Relaxed structures: I4/mmm In(001) on P21212 Pd7Se4(110)

12 cells of In(001) on 2 of Pd7Se4(110), with [130] along [001]; the film is strained by +4.9% and −3.9% in the plane and −1.1% along its normal. The learned potential PET-MAD placed the film on the substrate, for up to three pairs of terminations. DFT then relaxed up to 6 Å on each side of the interface, with the rest of the substrate held and the rest of the film rigid, and the same atoms of each slab alone.

The interface (In60Pd56Se32), relaxed in r2SCAN+rVV10:
148
Lattice="-10.6299 0 0 -5.3149 -12.4453 0 0 0 35.84" pbc="T T F"
Pd -9.452 -2.657 7.064
Pd -4.137 -2.657 7.064
Pd -7.952 -0.496 7.536
Pd -2.637 -0.496 7.536
Se -11.512 -7.125 7.637
Se -6.197 -7.125 7.637
Se -12.289 -10.718 7.904
Se -6.974 -10.718 7.904
Pd -11.581 -4.681 8.046
Pd -6.266 -4.681 8.046
Pd -14.881 -10.835 8.134
Pd -9.566 -10.835 8.134
Se -8.736 -4.717 8.053
Se -3.421 -4.717 8.053
Se -6.244 -2.095 8.064
Se -0.929 -2.095 8.064
Pd -13.188 -8.513 8.784
Pd -7.873 -8.513 8.784
Pd -9.811 -6.629 9.28
Pd -4.496 -6.629 9.28
Pd -9.87 -0.951 9.412
Pd -4.556 -0.951 9.412
Pd -7.931 -2.998 9.733
Pd -2.616 -2.998 9.733
Pd -11.466 -11.239 10.222
Pd -6.152 -11.239 10.222
Se -9.622 -9.563 10.264
Se -4.307 -9.563 10.264
Se -7.979 -0.335 10.84
Se -2.664 -0.335 10.84
Pd -11.475 -8.184 10.894
Pd -6.16 -8.184 10.894
Se -13.266 -6.562 10.875
Se -7.951 -6.562 10.875
Pd -11.463 -4.94 10.885
Pd -6.148 -4.94 10.885
Se -9.647 -3.461 11.444
Se -4.332 -3.461 11.444
Pd -6.137 -1.797 11.493
Pd -0.822 -1.797 11.493
Pd -13.283 -10.091 11.976
Pd -7.968 -10.091 11.976
Pd -15.083 -12.149 12.343
Pd -9.768 -12.149 12.343
Pd -9.838 -6.595 12.416
Pd -4.523 -6.595 12.416
Pd -2.727 -4.569 12.936
Pd -8.01 -4.533 12.927
Se -11.604 -11.067 13.485
Se -6.255 -11.048 13.488
Se -8.88 -8.521 13.737
Pd -9.715 -2.308 13.749
Pd -4.415 -2.297 13.742
Se -1.793 -2.313 13.713
Se -14.227 -8.536 13.775
Pd -11.567 -8.521 13.757
Pd -6.241 -8.499 13.776
Se -7.104 -2.253 13.761
Se -11.595 -5.924 13.958
Se -6.245 -5.859 13.975
Pd -13.376 -12.418 14.516
Pd -2.655 -0.015 14.477
Pd -9.805 -10.468 15.07
Pd -4.61 -10.418 15.208
Pd -9.812 -4.853 15.165
Pd -4.477 -4.799 15.237
Pd -7.935 -6.854 15.422
Pd -13.273 -6.865 15.455
Se -4.333 -1.061 15.931
Pd -11.45 -2.801 16.026
Se -9.665 -1.112 16.002
Pd -6.17 -2.669 16.107
Pd -11.539 -12.06 16.566
Pd -11.537 -8.896 16.613
Se -8.062 -4.1 16.642
Pd -6.23 -12.116 16.672
Se -2.618 -4.268 16.736
Se -13.407 -10.452 16.821
Se -8.037 -10.423 16.776
Pd -6.319 -8.749 16.814
Se -9.679 -7.41 17.032
Se -4.449 -7.286 17.068
Pd -6.276 -5.639 17.322
Pd -11.424 -5.771 17.354
Pd -2.631 -1.663 17.809
Pd -8.085 -1.62 18.084
Pd -4.554 -3.624 18.179
In -10.364 -10.385 18.545
In -14.864 -11.834 18.66
In -12.863 -7.924 18.698
In -10.804 -2.421 18.687
In -5.406 -1.001 18.773
Pd -9.252 -4.579 18.852
In -7.881 -7.054 19.037
In -7.547 -11.964 19.237
In -5.777 -9.299 19.434
In -6.85 -3.655 19.469
In -4.577 -5.844 19.721
In -11.148 -5.913 20.108
In -3.067 -2.763 20.261
In -7.973 -0.995 20.875
In -9.982 -8.422 21.186
In -12.034 -10.655 21.42
In -14.111 -8.169 21.541
In -9.183 -3.842 21.525
In -15.349 -11.159 21.771
In -7.909 -10.493 21.785
In -0.729 -1.571 21.783
In -4.646 -0.719 21.827
In -6.778 -7.161 21.901
In -2.428 -5.039 22.093
In -5.679 -3.976 22.123
In -7.343 -12.294 24.162
In -10.444 -11.257 24.162
In -13.544 -10.219 24.162
In -6.015 -9.182 24.162
In -9.115 -8.145 24.162
In -12.215 -7.108 24.162
In -4.686 -6.071 24.162
In -7.786 -5.034 24.162
In -10.887 -3.997 24.162
In -3.357 -2.96 24.162
In -6.458 -1.923 24.162
In -9.558 -0.885 24.162
In -12.66 -12.3 26.477
In -5.131 -11.263 26.477
In -8.231 -10.226 26.477
In -11.332 -9.189 26.477
In -3.802 -8.152 26.477
In -6.902 -7.115 26.477
In -10.003 -6.078 26.477
In -2.473 -5.04 26.477
In -5.574 -4.003 26.477
In -8.674 -2.966 26.477
In -1.145 -1.929 26.477
In -4.245 -0.892 26.477
In -7.346 -12.299 28.828
In -10.446 -11.262 28.828
In -13.546 -10.225 28.828
In -6.017 -9.188 28.828
In -9.117 -8.15 28.828
In -12.217 -7.113 28.828
In -4.688 -6.076 28.828
In -7.788 -5.039 28.828
In -10.889 -4.002 28.828
In -3.359 -2.965 28.828
In -6.46 -1.928 28.828
In -9.56 -0.891 28.828

The strained slab of I4/mmm In(001) alone (In60), relaxed in r2SCAN+rVV10:
60
Lattice="-10.6299 0 0 -5.3149 -12.4453 0 0 0 22.4" pbc="T T F"
In -7.365 -12.293 6.5
In -10.466 -11.256 6.5
In -13.566 -10.219 6.5
In -6.037 -9.182 6.5
In -9.137 -8.145 6.5
In -12.237 -7.108 6.5
In -4.708 -6.071 6.5
In -7.808 -5.034 6.5
In -10.909 -3.997 6.5
In -3.379 -2.959 6.5
In -6.48 -1.922 6.5
In -9.58 -0.885 6.5
In -12.68 -12.293 8.842
In -5.15 -11.256 8.842
In -8.25 -10.219 8.842
In -11.351 -9.181 8.842
In -3.821 -8.144 8.842
In -6.922 -7.107 8.842
In -10.022 -6.07 8.842
In -2.493 -5.033 8.842
In -5.593 -3.996 8.842
In -8.693 -2.959 8.842
In -1.164 -1.922 8.842
In -4.264 -0.885 8.842
In -7.361 -12.291 11.2
In -10.462 -11.254 11.2
In -13.562 -10.217 11.2
In -6.033 -9.18 11.2
In -9.133 -8.143 11.2
In -12.233 -7.106 11.2
In -4.704 -6.068 11.2
In -7.804 -5.031 11.2
In -10.905 -3.994 11.2
In -3.375 -2.957 11.2
In -6.475 -1.92 11.2
In -9.576 -0.883 11.2
In -12.678 -12.298 13.515
In -5.149 -11.261 13.515
In -8.249 -10.224 13.515
In -11.349 -9.187 13.515
In -3.82 -8.149 13.515
In -6.92 -7.112 13.515
In -10.021 -6.075 13.515
In -2.491 -5.038 13.515
In -5.591 -4.001 13.515
In -8.692 -2.964 13.515
In -1.162 -1.927 13.515
In -4.263 -0.89 13.515
In -7.363 -12.296 15.866
In -10.464 -11.259 15.866
In -13.564 -10.222 15.866
In -6.035 -9.185 15.866
In -9.135 -8.148 15.866
In -12.235 -7.111 15.866
In -4.706 -6.074 15.866
In -7.806 -5.037 15.866
In -10.907 -3.999 15.866
In -3.377 -2.962 15.866
In -6.478 -1.925 15.866
In -9.578 -0.888 15.866

The interface (In60Pd56Se32), relaxed in r2SCAN+rVV10:
148
Lattice="-10.6299 0 0 -5.3149 -12.4453 0 0 0 34.56" pbc="T T F"
Pd -8.043 -3.136 6.529
Pd -2.728 -3.136 6.529
Se -9.92 -9.753 6.803
Se -4.605 -9.753 6.803
Se -8.174 -6.663 6.775
Se -2.859 -6.663 6.775
Se -8.133 -0.642 6.891
Se -2.818 -0.642 6.891
Pd -11.623 -11.438 6.969
Pd -6.308 -11.438 6.969
Pd -11.656 -8.177 7.286
Pd -6.341 -8.177 7.286
Pd -11.693 -5.179 7.286
Pd -6.378 -5.179 7.286
Pd -6.145 -1.75 7.847
Pd -0.83 -1.75 7.847
Se -9.897 -3.648 7.912
Se -4.582 -3.648 7.912
Pd -13.418 -10.035 8.417
Pd -8.103 -10.035 8.417
Pd -14.968 -12.28 8.627
Pd -9.653 -12.28 8.627
Pd -9.792 -6.602 8.626
Pd -4.477 -6.602 8.626
Pd -8.062 -4.574 9.307
Pd -2.747 -4.574 9.307
Se -11.557 -11.127 9.742
Se -6.242 -11.127 9.742
Pd -11.562 -8.529 10.098
Se -8.944 -8.451 10.099
Pd -6.247 -8.529 10.098
Se -3.629 -8.451 10.099
Pd -9.735 -2.314 10.087
Se -7.089 -2.302 10.087
Pd -4.42 -2.314 10.087
Se -1.774 -2.302 10.087
Se -11.588 -5.983 10.28
Se -6.273 -5.983 10.28
Pd -7.973 -0.044 10.841
Pd -2.658 -0.044 10.841
Pd -9.838 -10.448 11.365
Pd -4.523 -10.448 11.365
Pd -9.768 -4.894 11.438
Pd -4.454 -4.894 11.438
Pd -13.259 -6.916 11.852
Pd -7.917 -6.917 11.877
Pd -11.421 -2.862 12.348
Se -9.67 -1.103 12.285
Se -4.36 -1.089 12.294
Pd -6.096 -2.846 12.354
Pd -11.491 -12.081 12.917
Pd -6.161 -12.077 12.896
Se -13.27 -10.44 12.876
Se -7.908 -10.425 12.872
Pd -11.512 -8.79 12.981
Pd -6.163 -8.777 12.98
Se -2.682 -4.272 12.994
Se -7.998 -4.25 12.952
Pd -11.348 -5.708 13.523
Se -9.588 -7.448 13.587
Se -4.34 -7.328 13.561
Pd -6.093 -5.648 13.598
Pd -2.628 -1.6 13.936
Pd -7.961 -1.611 13.953
Pd -9.759 -10.377 14.432
Pd -4.444 -10.321 14.495
Pd -9.764 -3.621 14.495
Pd -4.432 -3.625 14.557
Pd -13.363 -8.317 15.084
Pd -7.919 -8.431 15.16
Se -6.317 -2.522 15.545
Se -11.598 -2.45 15.537
Se -14.235 -12.407 15.606
Se -8.731 -12.335 15.577
Pd -6.193 -12.345 15.761
Se -12.157 -6.199 15.828
Se -11.697 -9.938 15.877
Se -7.189 -6.091 15.857
Pd -6.311 -0.005 15.873
Pd -9.687 -6.18 16.102
Se -6.101 -9.805 16.265
Pd -2.593 -3.943 16.813
Pd -8.175 -3.764 16.795
Pd -4.392 -1.742 17.096
Pd -9.726 -9.293 17.217
Pd -5.384 -4.695 17.179
Pd -9.884 -1.534 17.482
Pd -4.034 -8.861 17.619
In -10.601 -4.173 17.939
In -3.246 -6.314 17.988
In -6.116 -7.241 18.225
In -1.95 -1.106 18.152
In -10.262 -11.818 18.342
In -7.226 -1.551 18.253
In -14.562 -11.425 18.352
In -12.128 -9.179 18.639
In -9.567 -7.074 18.669
In -7.684 -9.883 18.777
In -4.042 -3.422 19.143
In -7.278 -4.588 19.219
In -10.202 -1.296 20.233
In -12.203 -5.161 20.383
In -3.937 -8.681 20.531
In -12.71 -11.888 20.91
In -6 -10.975 20.905
In -7.598 -7.294 21.027
In -4.677 -5.755 21.119
In -6.192 -2.416 21.079
In -9.5 -11.2 21.175
In -11.097 -8.011 21.187
In -9.388 -3.974 21.175
In -2.628 -1.844 21.181
In -7.336 -12.185 23.336
In -14.865 -11.148 23.336
In -11.765 -10.111 23.336
In -8.664 -9.074 23.336
In -5.564 -8.037 23.336
In -13.094 -7 23.336
In -9.993 -5.963 23.336
In -6.893 -4.926 23.336
In -3.792 -3.889 23.336
In -11.322 -2.852 23.336
In -8.221 -1.815 23.336
In -5.121 -0.777 23.336
In -12.652 -12.179 25.651
In -9.552 -11.142 25.651
In -6.452 -10.105 25.651
In -13.981 -9.068 25.651
In -10.881 -8.03 25.651
In -7.78 -6.993 25.651
In -4.68 -5.956 25.651
In -12.21 -4.919 25.651
In -9.109 -3.882 25.651
In -6.009 -2.845 25.651
In -2.908 -1.808 25.651
In -10.438 -0.771 25.651
In -7.338 -12.18 28.001
In -14.867 -11.143 28.001
In -11.767 -10.106 28.001
In -8.666 -9.069 28.001
In -5.566 -8.032 28.001
In -13.096 -6.995 28.001
In -9.995 -5.958 28.001
In -6.895 -4.921 28.001
In -3.794 -3.883 28.001
In -11.324 -2.846 28.001
In -8.223 -1.809 28.001
In -5.123 -0.772 28.001

The interface (In60Pd56Se32), relaxed in r2SCAN+rVV10:
148
Lattice="-10.6299 0 0 -5.3149 -12.4453 0 0 0 35.84" pbc="T T F"
Pd -10.095 -0.9 6.985
Pd -4.78 -0.9 6.985
Pd -8.097 -3.009 7.461
Pd -2.783 -3.009 7.461
Se -9.763 -9.629 7.727
Se -4.448 -9.629 7.727
Pd -11.519 -11.231 7.836
Pd -6.204 -11.231 7.836
Se -13.442 -6.68 7.864
Se -8.127 -6.68 7.864
Se -7.977 -0.486 8.031
Se -2.662 -0.486 8.031
Pd -11.602 -8.193 8.304
Pd -6.288 -8.193 8.304
Pd -11.701 -5.112 8.293
Pd -6.386 -5.112 8.293
Se -9.834 -3.676 8.935
Se -4.519 -3.676 8.935
Pd -6.149 -1.845 9.003
Pd -0.834 -1.845 9.003
Pd -13.375 -10.036 9.427
Pd -8.06 -10.036 9.427
Pd -14.997 -12.226 9.682
Pd -9.682 -12.226 9.682
Pd -9.799 -6.578 9.668
Pd -4.484 -6.578 9.668
Pd -8.035 -4.582 10.357
Pd -2.72 -4.582 10.357
Se -11.568 -11.113 10.815
Se -6.253 -11.113 10.815
Pd -11.558 -8.521 11.149
Pd -6.243 -8.521 11.149
Se -8.932 -8.45 11.136
Se -3.618 -8.45 11.136
Pd -9.702 -2.323 11.156
Se -7.137 -2.312 11.18
Pd -4.387 -2.323 11.156
Se -1.822 -2.312 11.18
Se -11.58 -5.987 11.34
Se -6.265 -5.987 11.34
Pd -7.989 -0.03 11.899
Pd -2.674 -0.03 11.899
Pd -9.838 -10.448 12.422
Pd -4.523 -10.448 12.422
Pd -9.768 -4.894 12.495
Pd -4.454 -4.894 12.495
Pd -13.234 -6.927 12.916
Pd -7.92 -6.911 12.907
Se -9.711 -1.071 13.339
Pd -11.422 -2.848 13.431
Se -4.352 -1.108 13.377
Pd -6.104 -2.854 13.45
Pd -11.491 -12.107 13.988
Pd -6.225 -12.058 13.977
Se -13.269 -10.488 13.963
Se -7.998 -10.401 14.016
Pd -11.516 -8.847 14.035
Pd -6.166 -8.803 14.018
Se -7.964 -4.321 14.018
Se -2.709 -4.243 14.065
Se -9.667 -7.405 14.54
Se -4.276 -7.431 14.635
Pd -11.389 -5.66 14.564
Pd -6.041 -5.721 14.652
Pd -7.98 -1.549 14.992
Pd -2.647 -1.607 15.057
Pd -4.469 -10.402 15.528
Pd -9.706 -3.613 15.541
Pd -9.884 -10.442 15.589
Pd -4.471 -3.655 15.638
Pd -8.023 -8.432 16.08
Pd -13.312 -8.481 16.183
Se -11.569 -2.489 16.587
Se -6.412 -2.505 16.576
Se -14.248 -12.417 16.763
Se -8.789 -12.357 16.761
Se -12.202 -6.328 16.828
Pd -6.224 -12.366 16.86
Se -7.053 -6.219 16.919
Pd -9.674 -6.194 16.955
Pd -6.303 -0.002 17.069
Se -6.223 -9.77 17.156
Pd -4.389 -6.236 17.157
Se -11.659 -9.931 17.331
Pd -2.554 -4.149 17.794
Pd -8.099 -3.985 17.841
Pd -4.339 -1.925 17.984
In -9.531 -8.424 18.442
Pd -10.162 -1.694 18.617
In -10.566 -4.474 18.917
In -5.114 -4.277 18.922
In -5.349 -7.931 19.032
In -7.983 -10.93 19.102
In -15.028 -11.402 19.276
In -7.637 -1.84 19.392
In -2.155 -2.061 19.488
In -2.717 -6.335 19.564
In -5.285 -0.006 19.668
In -12.713 -9.371 19.895
In -7.684 -5.527 20.044
In -10.73 -7.156 21.294
In -7.648 -8.183 21.354
In -10.475 -1.235 21.356
In -6.429 -10.944 21.623
In -10.291 -10.349 21.819
In -2.016 -4.375 21.817
In -13.171 -11.793 21.905
In -4.213 -8.492 21.908
In -5.037 -5.365 21.853
In -9.39 -3.929 21.862
In -6.337 -2.398 21.957
In -3.386 -1.171 22.014
In -7.904 -11.644 24.151
In -4.803 -10.607 24.151
In -12.333 -9.57 24.151
In -9.233 -8.533 24.151
In -6.132 -7.496 24.151
In -3.032 -6.458 24.151
In -10.561 -5.421 24.151
In -7.461 -4.384 24.151
In -4.361 -3.347 24.151
In -1.26 -2.31 24.151
In -8.79 -1.273 24.151
In -5.689 -0.236 24.151
In -13.221 -11.637 26.466
In -10.12 -10.6 26.466
In -7.02 -9.563 26.466
In -3.92 -8.526 26.466
In -11.449 -7.489 26.466
In -8.349 -6.452 26.466
In -5.248 -5.415 26.466
In -2.148 -4.378 26.466
In -9.677 -3.34 26.466
In -6.577 -2.303 26.466
In -3.477 -1.266 26.466
In -0.376 -0.229 26.466
In -7.906 -11.639 28.817
In -4.806 -10.602 28.817
In -12.335 -9.565 28.817
In -9.235 -8.527 28.817
In -6.134 -7.49 28.817
In -3.034 -6.453 28.817
In -10.563 -5.416 28.817
In -7.463 -4.379 28.817
In -4.363 -3.342 28.817
In -1.262 -2.305 28.817
In -8.792 -1.268 28.817
In -5.691 -0.231 28.817
